Relaxed crystal structures

UReB3 (P63/mmc), relaxed in PBE:
{"group": "P6_3/mmc", "cell": {"a": 5.075, "c": 5.102}, "sites": [["U", "2c", "1/3", "2/3", 0.25], ["Re", "2a", 0, 0, 0], ["B", "6h", 0.7802, 0.5604, 0.25]]}

U4Re7Si6 (Im-3m), relaxed in PBE:
{"group": "Im-3m", "cell": {"a": 8.247}, "sites": [["U", "8c", 0.25, 0.25, 0.25], ["Re", "2a", 0, 0, 0], ["Re", "12d", 0.25, 0, 0.5], ["Si", "12e", 0.3099, 0, 0]]}

U2ReH6 (Fm-3m), relaxed in PBE:
{"group": "Fm-3m", "cell": {"a": 7.235}, "sites": [["U", "8c", 0.25, 0.25, 0.25], ["Re", "4a", 0, 0, 0], ["H", "24e", 0.2492, 0, 0]]}

U2ReH6 (Fm-3m), no spin, relaxed in PBE:
{"group": "Fm-3m", "cell": {"a": 7.066}, "sites": [["U", "8c", 0.25, 0.25, 0.25], ["Re", "4a", 0, 0, 0], ["H", "24e", 0.2563, 0, 0]]}

UH2(BH4) (P-3m1), relaxed in PBE:
{"group": "P-3m1", "cell": {"a": 3.861, "c": 11.711}, "sites": [["U", "2d", "1/3", "2/3", 0.1334], ["B", "2d", "1/3", "2/3", 0.7006], ["H", "2d", "1/3", "2/3", 0.9377], ["H", "2c", 0, 0, 0.1057], ["H", "2d", "1/3", "2/3", 0.598], ["H", "6i", 0.8394, 0.1606, 0.2621]]}

YUB8 (Cmmm), relaxed in PBE:
{"group": "Cmmm", "cell": {"a": 10.008, "b": 10.031, "c": 3.98}, "sites": [["U", "4g", 0.1895, 0, 0], ["Y", "4i", 0, 0.3143, 0], ["B", "8m", 0.25, 0.25, 0.201], ["B", "4h", 0.4117, 0, 0.5], ["B", "4j", 0, 0.0862, 0.5], ["B", "8q", 0.1432, 0.1782, 0.5], ["B", "8q", 0.3179, 0.1407, 0.5]]}

ThUB8 (Cmmm), relaxed in PBE:
{"group": "Cmmm", "cell": {"a": 10.224, "b": 10.015, "c": 4.042}, "sites": [["U", "4g", 0.1892, 0, 0], ["Th", "4i", 0, 0.3111, 0], ["B", "8m", 0.25, 0.25, 0.2008], ["B", "4h", 0.4113, 0, 0.5], ["B", "4j", 0, 0.0877, 0.5], ["B", "8q", 0.144, 0.1776, 0.5], ["B", "8q", 0.3163, 0.1401, 0.5]]}

UPt2B (P6222), relaxed in PBE:
{"group": "P6_222", "cell": {"a": 5.424, "c": 7.934}, "sites": [["U", "3c", 0.5, 0, 0], ["Pt", "6i", 0.1511, 0.3022, 0], ["B", "3d", 0.5, 0, 0.5]]}
